Relaxed surfaces of MgZn2N2 (P-3m1)

Miller indices refer to the conventional cell with roughly a = 3.3 Å, c = 5.3 Å. A slab's termination, or an adsorbate's site, needn't be the most stable one. Unless it was free, the lattice is the bulk crystal's, which may come from another functional.

A (0001) slab (3 Mg, 6 N and 6 Zn atoms), relaxed in r2SCAN+rVV10:
15
Lattice="3.2875 0 0 -1.6437 2.847 0 0 0 29.4291" pbc="T T F"
Zn 1.644 0.949 7.043
N 0 1.898 7.63
Mg 0 0 8.984
N 1.644 0.949 10.321
Zn 0 1.898 10.982
Zn 1.644 0.949 12.72
N 0 1.898 13.384
Mg 0 0 14.715
N 1.644 0.949 16.045
Zn 0 1.898 16.709
Zn 1.644 0.949 18.447
N 0 1.898 19.108
Mg 0 0 20.445
N 1.644 0.949 21.799
Zn 0 1.898 22.386

A (0001) slab (4 Mg, 8 N and 8 Zn atoms), relaxed in r2SCAN+rVV10 with the first 6 atoms held:
20
Lattice="3.2875 0 0 -1.6437 2.847 0 0 0 35.0349" pbc="T T F"
Mg 0 0 14.715
N 1.644 0.949 16.024
Zn 0 1.898 16.663
Zn 1.644 0.949 18.372
N 0 1.898 19.011
Mg 0 0 20.32
Zn 1.644 0.949 7.043
N 0 1.898 7.63
Mg 0 0 8.984
N 1.644 0.949 10.321
Zn 0 1.898 10.982
Zn 1.644 0.949 12.72
N 0 1.898 13.384
N 1.644 0.949 21.65
Zn 0 1.898 22.314
Zn 1.644 0.949 24.053
N 0 1.898 24.714
Mg 0 0 26.05
N 1.644 0.949 27.405
Zn 0 1.898 27.992
